Relaxed structures from a DFT study of Cr on Ru's site at the coherent twin boundary on (10-12) in Ru (P63/mmc)

They can include metastable forms and reference structures, such as a clean host or a free molecule. Learned potentials proposed many of the starting structures, and made any amorphous part.

A guest at one site (CrRu263, net moment 0.9 μB), relaxed in r2SCAN:
264
Lattice="8.1128 -6.3332 0 8.1128 6.3332 0 0 0 34.8499" pbc="T T T"
Ru 2.703 -0.396 0.463
Ru 5.409 -0.399 0.461
Ru 8.113 -0.402 0.46
Ru 10.817 -0.399 0.461
Ru 13.523 -0.396 0.463
Ru 8.113 5.951 0.459
Ru 5.416 -4.151 0.983
Ru 10.81 -4.151 0.983
Cr 8.113 -4.146 0.981
Ru 5.405 2.187 0.979
Ru 8.113 2.186 0.979
Ru 10.82 2.187 0.979
Ru 4.058 -2.139 2.017
Ru 6.769 -2.148 2.016
Ru 9.457 -2.148 2.016
Ru 12.168 -2.139 2.017
Ru 6.762 4.195 2.017
Ru 9.464 4.195 2.017
Ru 1.353 0.461 2.552
Ru 4.056 0.454 2.558
Ru 6.764 0.456 2.558
Ru 9.462 0.456 2.558
Ru 12.169 0.454 2.558
Ru 14.873 0.461 2.552
Ru 5.411 -3.861 3.612
Ru 8.113 -3.856 3.603
Ru 10.815 -3.861 3.612
Ru 5.408 2.474 3.614
Ru 8.113 2.471 3.613
Ru 10.817 2.474 3.614
Ru 2.703 -1.27 4.109
Ru 5.409 -1.272 4.111
Ru 8.113 -1.277 4.101
Ru 10.816 -1.272 4.111
Ru 13.523 -1.27 4.109
Ru 8.113 5.063 4.108
Ru 1.351 0.719 5.187
Ru 4.056 0.719 5.188
Ru 6.761 0.718 5.187
Ru 9.465 0.718 5.187
Ru 12.17 0.719 5.188
Ru 14.874 0.719 5.187
Ru 4.055 -3.032 5.717
Ru 6.76 -3.031 5.719
Ru 9.465 -3.031 5.719
Ru 12.171 -3.032 5.717
Ru 6.761 3.3 5.718
Ru 9.465 3.3 5.718
Ru 2.704 -1.036 6.688
Ru 5.409 -1.036 6.686
Ru 8.113 -1.035 6.687
Ru 10.817 -1.036 6.686
Ru 13.522 -1.036 6.688
Ru 8.113 5.298 6.687
Ru 8.113 -4.638 7.329
Ru 2.704 1.694 7.329
Ru 5.409 1.696 7.329
Ru 8.113 1.689 7.325
Ru 10.817 1.696 7.329
Ru 13.521 1.694 7.329
Ru 4.056 -2.748 8.639
Ru 6.761 -2.748 8.64
Ru 9.465 -2.748 8.64
Ru 12.169 -2.748 8.639
Ru 1.351 -0.158 8.638
Ru 4.058 -0.159 8.637
Ru 6.758 -0.159 8.638
Ru 9.468 -0.159 8.638
Ru 12.168 -0.159 8.637
Ru 14.875 -0.158 8.638
Ru 6.761 3.586 8.64
Ru 9.465 3.586 8.64
Ru 8.113 -4.639 9.948
Ru 2.704 1.693 9.949
Ru 5.409 1.694 9.948
Ru 8.113 1.691 9.95
Ru 10.817 1.694 9.948
Ru 13.522 1.693 9.949
Ru 2.704 -1.035 10.588
Ru 5.408 -1.035 10.59
Ru 8.113 -1.034 10.588
Ru 10.817 -1.035 10.59
Ru 13.521 -1.035 10.588
Ru 8.113 5.299 10.59
Ru 4.056 -3.033 11.558
Ru 6.761 -3.033 11.558
Ru 9.465 -3.033 11.558
Ru 12.169 -3.033 11.558
Ru 6.761 3.3 11.558
Ru 9.465 3.3 11.558
Ru 1.352 0.719 12.09
Ru 4.056 0.719 12.09
Ru 6.761 0.719 12.09
Ru 9.465 0.719 12.09
Ru 12.169 0.719 12.09
Ru 14.874 0.719 12.09
Ru 2.704 -1.271 13.168
Ru 5.409 -1.271 13.168
Ru 8.113 -1.271 13.168
Ru 10.817 -1.271 13.168
Ru 13.521 -1.271 13.168
Ru 8.113 5.062 13.169
Ru 5.408 -3.86 13.663
Ru 8.113 -3.86 13.663
Ru 10.817 -3.86 13.663
Ru 5.409 2.473 13.663
Ru 8.113 2.473 13.663
Ru 10.817 2.473 13.663
Ru 1.352 0.454 14.721
Ru 4.056 0.454 14.721
Ru 6.761 0.454 14.721
Ru 9.465 0.454 14.721
Ru 12.169 0.454 14.721
Ru 14.874 0.454 14.721
Ru 4.056 -2.139 15.262
Ru 6.761 -2.138 15.262
Ru 9.465 -2.138 15.262
Ru 12.169 -2.139 15.262
Ru 6.761 4.195 15.262
Ru 9.465 4.195 15.262
Ru 5.408 -4.147 16.299
Ru 8.113 -4.147 16.299
Ru 10.817 -4.147 16.299
Ru 5.409 2.186 16.299
Ru 8.113 2.186 16.299
Ru 10.817 2.186 16.299
Ru 2.704 -0.398 16.818
Ru 5.409 -0.397 16.818
Ru 8.113 -0.398 16.818
Ru 10.817 -0.397 16.818
Ru 13.521 -0.398 16.818
Ru 8.113 5.936 16.818
Ru 4.056 -2.418 17.885
Ru 6.761 -2.418 17.885
Ru 9.465 -2.418 17.885
Ru 12.169 -2.418 17.885
Ru 6.761 3.915 17.885
Ru 9.465 3.915 17.885
Ru 6.761 -5.002 18.405
Ru 9.465 -5.002 18.405
Ru 4.056 1.331 18.405
Ru 6.761 1.331 18.405
Ru 9.465 1.331 18.405
Ru 12.169 1.331 18.405
Ru 2.704 -0.677 19.442
Ru 5.409 -0.677 19.442
Ru 8.113 -0.677 19.442
Ru 10.817 -0.677 19.442
Ru 13.521 -0.677 19.442
Ru 8.113 5.656 19.442
Ru 5.409 -3.27 19.983
Ru 8.113 -3.27 19.983
Ru 10.817 -3.27 19.983
Ru 5.409 3.063 19.983
Ru 8.113 3.064 19.983
Ru 10.817 3.063 19.983
Ru 1.352 1.045 21.041
Ru 4.056 1.045 21.041
Ru 6.761 1.045 21.04
Ru 9.465 1.045 21.04
Ru 12.169 1.045 21.041
Ru 14.874 1.045 21.041
Ru 4.056 -1.544 21.535
Ru 6.761 -1.544 21.535
Ru 9.465 -1.544 21.535
Ru 12.169 -1.544 21.535
Ru 6.761 4.789 21.535
Ru 9.465 4.789 21.535
Ru 5.409 -3.534 22.614
Ru 8.113 -3.534 22.614
Ru 10.817 -3.534 22.614
Ru 5.408 2.799 22.613
Ru 8.113 2.799 22.614
Ru 10.817 2.799 22.613
Ru 8.113 -6.116 23.146
Ru 2.704 0.218 23.145
Ru 5.408 0.218 23.146
Ru 8.113 0.218 23.145
Ru 10.817 0.218 23.146
Ru 13.521 0.218 23.145
Ru 4.056 -1.78 24.115
Ru 6.76 -1.78 24.114
Ru 9.465 -1.78 24.114
Ru 12.169 -1.78 24.115
Ru 6.76 4.553 24.114
Ru 9.465 4.553 24.114
Ru 6.76 -4.509 24.756
Ru 9.465 -4.509 24.756
Ru 4.056 1.824 24.756
Ru 6.761 1.825 24.755
Ru 9.465 1.825 24.755
Ru 12.169 1.824 24.756
Ru 5.408 -2.656 26.065
Ru 8.113 -2.656 26.065
Ru 10.817 -2.656 26.065
Ru 2.704 -0.067 26.066
Ru 5.409 -0.067 26.064
Ru 8.113 -0.066 26.067
Ru 10.817 -0.067 26.064
Ru 13.521 -0.067 26.066
Ru 5.409 3.677 26.066
Ru 8.113 3.677 26.066
Ru 10.817 3.677 26.066
Ru 8.113 6.266 26.064
Ru 6.761 -4.509 27.375
Ru 9.465 -4.509 27.375
Ru 4.057 1.824 27.375
Ru 6.761 1.823 27.373
Ru 9.465 1.823 27.373
Ru 12.169 1.824 27.375
Ru 4.056 -1.78 28.016
Ru 6.761 -1.781 28.017
Ru 9.465 -1.781 28.017
Ru 12.17 -1.78 28.016
Ru 6.761 4.554 28.017
Ru 9.464 4.554 28.017
Ru 8.113 -6.113 28.989
Ru 2.705 0.218 28.985
Ru 5.409 0.217 28.986
Ru 8.113 0.218 28.984
Ru 10.817 0.217 28.986
Ru 13.52 0.218 28.985
Ru 5.409 -3.533 29.517
Ru 8.113 -3.534 29.518
Ru 10.817 -3.533 29.517
Ru 5.409 2.798 29.517
Ru 8.113 2.803 29.52
Ru 10.817 2.798 29.517
Ru 4.057 -1.545 30.595
Ru 6.761 -1.544 30.596
Ru 9.465 -1.544 30.596
Ru 12.169 -1.545 30.595
Ru 6.761 4.789 30.596
Ru 9.465 4.789 30.596
Ru 1.35 1.043 31.089
Ru 4.057 1.043 31.092
Ru 6.76 1.045 31.089
Ru 9.466 1.045 31.089
Ru 12.168 1.043 31.092
Ru 14.875 1.043 31.089
Ru 5.408 -3.271 32.148
Ru 10.817 -3.271 32.148
Ru 8.113 3.064 32.147
Ru 8.113 -3.27 32.152
Ru 5.409 3.065 32.15
Ru 10.817 3.065 32.15
Ru 2.704 -0.679 32.688
Ru 5.409 -0.678 32.689
Ru 8.113 -0.678 32.689
Ru 10.817 -0.678 32.689
Ru 13.522 -0.679 32.688
Ru 8.113 5.664 32.695
Ru 6.769 -5.001 33.733
Ru 9.457 -5.001 33.733
Ru 4.055 1.332 33.726
Ru 6.761 1.33 33.726
Ru 9.465 1.33 33.726
Ru 12.171 1.332 33.726
Ru 4.057 -2.418 34.245
Ru 6.768 -2.421 34.247
Ru 9.457 -2.421 34.247
Ru 12.169 -2.418 34.245
Ru 6.761 3.915 34.242
Ru 9.465 3.915 34.242

A guest at one site (CrRu263, net moment 0.5 μB), relaxed in r2SCAN:
264
Lattice="8.1128 -6.3332 0 8.1128 6.3332 0 0 0 34.8499" pbc="T T T"
Ru 2.704 -0.398 0.466
Ru 5.408 -0.398 0.467
Ru 8.113 -0.398 0.467
Ru 10.817 -0.398 0.467
Ru 13.521 -0.398 0.467
Ru 8.113 5.935 0.466
Ru 5.408 -4.147 0.987
Ru 8.113 -4.146 0.986
Ru 10.817 -4.146 0.986
Ru 5.409 2.186 0.987
Ru 8.113 2.185 0.986
Ru 10.817 2.185 0.986
Ru 4.056 -2.139 2.022
Ru 6.761 -2.139 2.025
Ru 9.465 -2.137 2.028
Ru 12.169 -2.139 2.025
Ru 6.761 4.194 2.022
Ru 9.465 4.194 2.022
Ru 1.352 0.456 2.566
Ru 4.056 0.454 2.565
Ru 6.762 0.454 2.565
Ru 9.465 0.454 2.567
Ru 12.168 0.454 2.565
Ru 14.874 0.454 2.565
Ru 5.408 -3.863 3.621
Ru 8.114 -3.859 3.624
Ru 10.816 -3.859 3.624
Ru 5.409 2.471 3.621
Ru 8.113 2.472 3.622
Ru 10.817 2.472 3.622
Ru 2.704 -1.271 4.115
Ru 5.407 -1.273 4.117
Ru 8.116 -1.273 4.127
Ru 10.814 -1.273 4.127
Ru 13.523 -1.273 4.117
Ru 8.113 5.062 4.115
Ru 1.352 0.721 5.195
Ru 4.055 0.721 5.196
Ru 6.762 0.716 5.199
Ru 9.465 0.718 5.203
Ru 12.168 0.716 5.199
Ru 14.875 0.721 5.196
Ru 4.053 -3.039 5.725
Ru 6.767 -3.031 5.727
Ru 9.465 -3.027 5.734
Ru 12.163 -3.031 5.727
Ru 6.764 3.295 5.725
Ru 9.465 3.298 5.73
Ru 2.706 -1.038 6.692
Ru 5.406 -1.044 6.688
Ru 8.134 -1.023 6.737
Ru 10.796 -1.023 6.737
Ru 13.524 -1.044 6.688
Ru 8.111 5.295 6.692
Ru 8.113 -4.643 7.329
Ru 2.705 1.69 7.329
Ru 5.405 1.699 7.334
Ru 8.129 1.67 7.336
Ru 10.801 1.67 7.336
Ru 13.525 1.699 7.334
Ru 4.053 -2.754 8.64
Ru 6.763 -2.741 8.64
Ru 9.465 -2.7 8.64
Ru 12.167 -2.741 8.64
Ru 1.352 -0.162 8.64
Ru 4.062 -0.159 8.64
Ru 6.729 -0.154 8.64
Cr 9.465 -0.161 8.64
Ru 12.201 -0.154 8.64
Ru 14.868 -0.159 8.64
Ru 6.764 3.579 8.64
Ru 9.465 3.572 8.64
Ru 5.405 1.699 9.945
Ru 8.129 1.67 9.943
Ru 10.801 1.67 9.943
Ru 13.525 1.699 9.945
Ru 8.113 -4.643 9.951
Ru 2.705 1.69 9.951
Ru 8.134 -1.023 10.542
Ru 10.796 -1.023 10.542
Ru 2.706 -1.038 10.587
Ru 5.406 -1.044 10.591
Ru 13.524 -1.044 10.591
Ru 8.111 5.295 10.587
Ru 9.465 -3.027 11.545
Ru 9.465 3.298 11.549
Ru 4.053 -3.039 11.554
Ru 6.767 -3.031 11.552
Ru 12.163 -3.031 11.552
Ru 6.764 3.295 11.554
Ru 1.352 0.721 12.084
Ru 4.055 0.721 12.083
Ru 6.762 0.716 12.08
Ru 9.465 0.718 12.077
Ru 12.168 0.716 12.08
Ru 14.875 0.721 12.083
Ru 2.704 -1.271 13.164
Ru 5.407 -1.273 13.162
Ru 8.116 -1.273 13.152
Ru 10.814 -1.273 13.152
Ru 13.523 -1.273 13.162
Ru 8.113 5.062 13.164
Ru 5.408 -3.863 13.658
Ru 8.114 -3.859 13.656
Ru 10.816 -3.859 13.656
Ru 5.409 2.471 13.658
Ru 8.113 2.472 13.657
Ru 10.817 2.472 13.657
Ru 1.352 0.456 14.713
Ru 4.056 0.454 14.714
Ru 6.762 0.454 14.714
Ru 9.465 0.454 14.712
Ru 12.168 0.454 14.714
Ru 14.874 0.454 14.714
Ru 4.056 -2.139 15.257
Ru 6.761 -2.139 15.254
Ru 9.465 -2.137 15.251
Ru 12.169 -2.139 15.254
Ru 6.761 4.194 15.257
Ru 9.465 4.194 15.257
Ru 5.408 -4.147 16.292
Ru 8.113 -4.146 16.293
Ru 10.817 -4.146 16.293
Ru 5.409 2.186 16.292
Ru 8.113 2.185 16.294
Ru 10.817 2.185 16.294
Ru 2.704 -0.398 16.813
Ru 5.408 -0.398 16.812
Ru 8.113 -0.398 16.812
Ru 10.817 -0.398 16.812
Ru 13.521 -0.398 16.812
Ru 8.113 5.935 16.813
Ru 4.056 -2.418 17.881
Ru 6.761 -2.417 17.879
Ru 9.465 -2.418 17.879
Ru 12.169 -2.417 17.879
Ru 6.761 3.915 17.881
Ru 9.465 3.915 17.882
Ru 6.761 -5.001 18.399
Ru 9.465 -5.002 18.4
Ru 4.056 1.332 18.399
Ru 6.761 1.331 18.4
Ru 9.465 1.332 18.4
Ru 12.169 1.331 18.4
Ru 2.704 -0.677 19.438
Ru 5.409 -0.676 19.437
Ru 8.113 -0.676 19.437
Ru 10.817 -0.676 19.437
Ru 13.521 -0.676 19.437
Ru 8.113 5.656 19.438
Ru 5.409 -3.27 19.979
Ru 8.113 -3.269 19.978
Ru 10.817 -3.269 19.978
Ru 5.408 3.063 19.979
Ru 8.113 3.064 19.978
Ru 10.817 3.064 19.978
Ru 1.352 1.045 21.037
Ru 4.056 1.045 21.037
Ru 6.761 1.045 21.037
Ru 9.465 1.045 21.037
Ru 12.169 1.045 21.037
Ru 14.874 1.045 21.037
Ru 4.057 -1.543 21.532
Ru 6.761 -1.544 21.532
Ru 9.465 -1.544 21.531
Ru 12.169 -1.544 21.532
Ru 6.761 4.79 21.532
Ru 9.465 4.79 21.532
Ru 5.409 -3.533 22.611
Ru 8.113 -3.533 22.611
Ru 10.817 -3.533 22.611
Ru 5.409 2.8 22.611
Ru 8.113 2.8 22.611
Ru 10.817 2.8 22.611
Ru 8.113 -6.114 23.143
Ru 2.704 0.219 23.143
Ru 5.408 0.219 23.143
Ru 8.113 0.219 23.143
Ru 10.817 0.219 23.143
Ru 13.522 0.219 23.143
Ru 4.056 -1.78 24.112
Ru 6.761 -1.779 24.112
Ru 9.465 -1.78 24.112
Ru 12.169 -1.779 24.112
Ru 6.761 4.553 24.112
Ru 9.465 4.554 24.112
Ru 6.761 -4.508 24.754
Ru 9.465 -4.507 24.754
Ru 4.056 1.825 24.754
Ru 6.761 1.825 24.754
Ru 9.465 1.825 24.754
Ru 12.169 1.825 24.754
Ru 5.408 -2.655 26.065
Ru 8.113 -2.654 26.065
Ru 10.817 -2.654 26.065
Ru 2.704 -0.065 26.065
Ru 5.408 -0.065 26.065
Ru 8.113 -0.065 26.065
Ru 10.817 -0.065 26.065
Ru 13.522 -0.065 26.065
Ru 5.409 3.678 26.065
Ru 8.113 3.678 26.065
Ru 10.817 3.678 26.065
Ru 8.113 6.268 26.065
Ru 6.761 -4.508 27.375
Ru 9.465 -4.507 27.375
Ru 4.056 1.825 27.375
Ru 6.761 1.825 27.375
Ru 9.465 1.825 27.375
Ru 12.169 1.825 27.375
Ru 4.056 -1.78 28.017
Ru 6.761 -1.779 28.017
Ru 9.465 -1.78 28.017
Ru 12.169 -1.779 28.017
Ru 6.761 4.553 28.017
Ru 9.465 4.554 28.017
Ru 8.113 -6.114 28.986
Ru 2.704 0.219 28.986
Ru 5.408 0.219 28.987
Ru 8.113 0.219 28.986
Ru 10.817 0.219 28.986
Ru 13.522 0.219 28.987
Ru 5.409 -3.533 29.518
Ru 8.113 -3.533 29.519
Ru 10.817 -3.533 29.519
Ru 5.409 2.8 29.518
Ru 8.113 2.8 29.519
Ru 10.817 2.8 29.519
Ru 4.057 -1.543 30.597
Ru 6.761 -1.544 30.597
Ru 9.465 -1.544 30.598
Ru 12.169 -1.544 30.597
Ru 6.761 4.79 30.597
Ru 9.465 4.79 30.597
Ru 1.352 1.045 31.092
Ru 4.056 1.045 31.092
Ru 6.761 1.045 31.092
Ru 9.465 1.045 31.092
Ru 12.169 1.045 31.092
Ru 14.874 1.045 31.092
Ru 5.409 -3.27 32.15
Ru 8.113 -3.269 32.151
Ru 10.817 -3.269 32.151
Ru 5.408 3.063 32.15
Ru 8.113 3.064 32.151
Ru 10.817 3.064 32.151
Ru 2.704 -0.677 32.691
Ru 5.409 -0.676 32.692
Ru 8.113 -0.676 32.692
Ru 10.817 -0.676 32.692
Ru 13.521 -0.676 32.692
Ru 8.113 5.656 32.691
Ru 6.761 -5.001 33.73
Ru 9.465 -5.002 33.729
Ru 4.056 1.332 33.73
Ru 6.761 1.331 33.729
Ru 9.465 1.332 33.73
Ru 12.169 1.331 33.729
Ru 4.056 -2.418 34.248
Ru 6.761 -2.417 34.25
Ru 12.169 -2.417 34.25
Ru 6.761 3.915 34.248
Ru 9.465 3.915 34.248
Ru 9.465 -2.418 34.251

A guest at one site (CrRu263, net moment 1.1 μB), relaxed in r2SCAN:
264
Lattice="8.1128 -6.3332 0 8.1128 6.3332 0 0 0 34.8499" pbc="T T T"
Ru 2.704 -0.399 0.459
Ru 5.408 -0.397 0.46
Ru 8.112 -0.398 0.461
Ru 10.818 -0.398 0.461
Ru 13.522 -0.397 0.46
Ru 8.113 5.934 0.459
Ru 5.409 -4.147 0.98
Ru 8.112 -4.147 0.978
Ru 10.818 -4.147 0.978
Ru 5.409 2.186 0.98
Ru 8.113 2.186 0.979
Ru 10.817 2.186 0.979
Ru 4.056 -2.139 2.016
Ru 6.76 -2.138 2.016
Ru 9.465 -2.14 2.016
Ru 12.17 -2.138 2.016
Ru 6.761 4.194 2.016
Ru 9.465 4.197 2.019
Ru 1.352 0.455 2.558
Ru 4.057 0.455 2.561
Ru 6.76 0.455 2.558
Ru 9.465 0.454 2.558
Ru 12.17 0.455 2.558
Ru 14.873 0.455 2.561
Ru 5.408 -3.86 3.617
Ru 8.11 -3.862 3.61
Ru 10.819 -3.862 3.61
Ru 5.41 2.473 3.617
Ru 8.113 2.472 3.615
Ru 10.817 2.472 3.615
Ru 2.705 -1.271 4.109
Ru 5.409 -1.271 4.11
Ru 8.112 -1.27 4.108
Ru 10.818 -1.27 4.108
Ru 13.521 -1.271 4.11
Ru 8.112 5.063 4.109
Ru 1.352 0.725 5.192
Ru 4.057 0.72 5.188
Ru 6.761 0.719 5.19
Ru 9.465 0.72 5.189
Ru 12.169 0.719 5.19
Ru 14.873 0.72 5.188
Ru 4.056 -3.034 5.722
Ru 6.763 -3.034 5.722
Ru 9.465 -3.036 5.707
Ru 12.167 -3.034 5.722
Ru 6.761 3.299 5.722
Ru 9.465 3.303 5.722
Ru 2.702 -1.038 6.689
Ru 5.411 -1.038 6.691
Ru 8.111 -1.037 6.688
Ru 10.819 -1.037 6.688
Ru 13.519 -1.038 6.691
Ru 8.115 5.295 6.689
Ru 8.114 -4.651 7.314
Ru 2.703 1.682 7.314
Ru 5.405 1.694 7.331
Ru 8.115 1.698 7.33
Ru 10.815 1.698 7.33
Ru 13.525 1.694 7.331
Ru 4.059 -2.748 8.64
Ru 6.776 -2.737 8.64
Cr 9.465 -2.739 8.64
Ru 12.154 -2.737 8.64
Ru 1.352 -0.152 8.64
Ru 4.056 -0.161 8.64
Ru 6.765 -0.153 8.64
Ru 9.465 -0.171 8.64
Ru 12.165 -0.153 8.64
Ru 14.874 -0.161 8.64
Ru 6.758 3.585 8.64
Ru 9.465 3.588 8.64
Ru 5.405 1.694 9.948
Ru 8.115 1.698 9.95
Ru 10.815 1.698 9.95
Ru 13.525 1.694 9.948
Ru 8.114 -4.651 9.965
Ru 2.703 1.682 9.965
Ru 2.702 -1.038 10.59
Ru 5.411 -1.038 10.588
Ru 8.111 -1.037 10.591
Ru 10.819 -1.037 10.591
Ru 13.519 -1.038 10.588
Ru 8.115 5.295 10.59
Ru 4.056 -3.034 11.557
Ru 6.763 -3.034 11.557
Ru 9.465 -3.036 11.572
Ru 12.167 -3.034 11.557
Ru 6.761 3.299 11.557
Ru 9.465 3.303 11.557
Ru 1.352 0.725 12.087
Ru 4.057 0.72 12.091
Ru 6.761 0.719 12.089
Ru 9.465 0.72 12.091
Ru 12.169 0.719 12.089
Ru 14.873 0.72 12.091
Ru 2.705 -1.271 13.17
Ru 5.409 -1.271 13.17
Ru 8.112 -1.27 13.171
Ru 10.818 -1.27 13.171
Ru 13.521 -1.271 13.17
Ru 8.112 5.063 13.17
Ru 5.408 -3.86 13.662
Ru 8.11 -3.862 13.67
Ru 10.819 -3.862 13.67
Ru 5.41 2.473 13.662
Ru 8.113 2.472 13.664
Ru 10.817 2.472 13.664
Ru 1.352 0.455 14.721
Ru 4.057 0.455 14.718
Ru 6.76 0.455 14.721
Ru 9.465 0.454 14.721
Ru 12.17 0.455 14.721
Ru 14.873 0.455 14.718
Ru 4.056 -2.139 15.263
Ru 6.76 -2.138 15.263
Ru 9.465 -2.14 15.263
Ru 12.17 -2.138 15.263
Ru 6.761 4.194 15.263
Ru 9.465 4.197 15.26
Ru 5.409 -4.147 16.3
Ru 8.112 -4.147 16.302
Ru 10.818 -4.147 16.302
Ru 5.409 2.186 16.3
Ru 8.113 2.186 16.3
Ru 10.817 2.186 16.3
Ru 2.704 -0.399 16.82
Ru 5.408 -0.397 16.819
Ru 8.112 -0.398 16.819
Ru 10.818 -0.398 16.819
Ru 13.522 -0.397 16.819
Ru 8.113 5.934 16.82
Ru 4.056 -2.417 17.885
Ru 6.761 -2.418 17.886
Ru 9.465 -2.418 17.886
Ru 12.169 -2.418 17.886
Ru 6.761 3.916 17.885
Ru 9.465 3.915 17.886
Ru 6.76 -5.001 18.405
Ru 9.465 -5.002 18.405
Ru 4.057 1.332 18.405
Ru 6.761 1.331 18.405
Ru 9.465 1.333 18.404
Ru 12.169 1.331 18.405
Ru 2.704 -0.677 19.443
Ru 5.408 -0.677 19.443
Ru 8.113 -0.677 19.442
Ru 10.817 -0.677 19.442
Ru 13.522 -0.677 19.443
Ru 8.113 5.656 19.443
Ru 5.409 -3.27 19.983
Ru 8.113 -3.27 19.983
Ru 10.817 -3.27 19.983
Ru 5.408 3.063 19.983
Ru 8.113 3.063 19.983
Ru 10.817 3.063 19.983
Ru 1.352 1.045 21.041
Ru 4.056 1.044 21.041
Ru 6.761 1.045 21.04
Ru 9.465 1.045 21.041
Ru 12.169 1.045 21.04
Ru 14.874 1.044 21.041
Ru 4.056 -1.544 21.535
Ru 6.761 -1.544 21.535
Ru 9.465 -1.544 21.535
Ru 12.169 -1.544 21.535
Ru 6.761 4.789 21.535
Ru 9.465 4.789 21.535
Ru 5.409 -3.534 22.614
Ru 8.113 -3.534 22.614
Ru 10.817 -3.534 22.614
Ru 5.409 2.799 22.614
Ru 8.113 2.799 22.614
Ru 10.817 2.799 22.614
Ru 8.113 -6.115 23.146
Ru 2.704 0.218 23.146
Ru 5.409 0.218 23.145
Ru 8.113 0.218 23.145
Ru 10.817 0.218 23.145
Ru 13.521 0.218 23.145
Ru 4.056 -1.78 24.114
Ru 6.761 -1.779 24.114
Ru 9.465 -1.78 24.114
Ru 12.169 -1.779 24.114
Ru 6.761 4.553 24.114
Ru 9.465 4.553 24.114
Ru 6.761 -4.509 24.755
Ru 9.465 -4.508 24.755
Ru 4.056 1.824 24.755
Ru 6.761 1.825 24.755
Ru 9.465 1.824 24.755
Ru 12.169 1.825 24.755
Ru 5.409 -2.656 26.065
Ru 8.113 -2.656 26.065
Ru 10.817 -2.656 26.065
Ru 2.704 -0.067 26.065
Ru 5.409 -0.067 26.065
Ru 8.113 -0.067 26.065
Ru 10.817 -0.067 26.065
Ru 13.521 -0.067 26.065
Ru 5.408 3.677 26.065
Ru 8.113 3.677 26.065
Ru 10.817 3.677 26.065
Ru 8.113 6.266 26.065
Ru 6.761 -4.509 27.374
Ru 9.465 -4.508 27.374
Ru 4.056 1.824 27.374
Ru 6.761 1.825 27.374
Ru 9.465 1.824 27.374
Ru 12.169 1.825 27.374
Ru 4.056 -1.78 28.015
Ru 6.761 -1.779 28.015
Ru 9.465 -1.78 28.015
Ru 12.169 -1.779 28.015
Ru 6.761 4.553 28.015
Ru 9.465 4.553 28.015
Ru 8.113 -6.115 28.984
Ru 2.704 0.218 28.984
Ru 5.409 0.218 28.984
Ru 8.113 0.218 28.984
Ru 10.817 0.218 28.984
Ru 13.521 0.218 28.984
Ru 5.409 -3.534 29.515
Ru 8.113 -3.534 29.515
Ru 10.817 -3.534 29.515
Ru 5.409 2.799 29.515
Ru 8.113 2.799 29.516
Ru 10.817 2.799 29.516
Ru 4.056 -1.544 30.594
Ru 6.761 -1.544 30.594
Ru 9.465 -1.544 30.594
Ru 12.169 -1.544 30.594
Ru 6.761 4.789 30.594
Ru 9.465 4.789 30.594
Ru 1.352 1.045 31.088
Ru 4.056 1.044 31.088
Ru 6.761 1.045 31.089
Ru 9.465 1.045 31.089
Ru 12.169 1.045 31.089
Ru 14.874 1.044 31.088
Ru 5.409 -3.27 32.146
Ru 8.113 -3.27 32.146
Ru 10.817 -3.27 32.146
Ru 5.408 3.063 32.146
Ru 8.113 3.063 32.146
Ru 10.817 3.063 32.146
Ru 2.704 -0.677 32.687
Ru 5.408 -0.677 32.686
Ru 8.113 -0.677 32.687
Ru 10.817 -0.677 32.687
Ru 13.522 -0.677 32.686
Ru 8.113 5.656 32.687
Ru 6.76 -5.001 33.724
Ru 9.465 -5.002 33.724
Ru 4.057 1.332 33.724
Ru 6.761 1.331 33.724
Ru 9.465 1.333 33.725
Ru 12.169 1.331 33.724
Ru 4.056 -2.417 34.244
Ru 6.761 -2.418 34.243
Ru 9.465 -2.418 34.243
Ru 12.169 -2.418 34.243
Ru 6.761 3.916 34.244
Ru 9.465 3.915 34.243
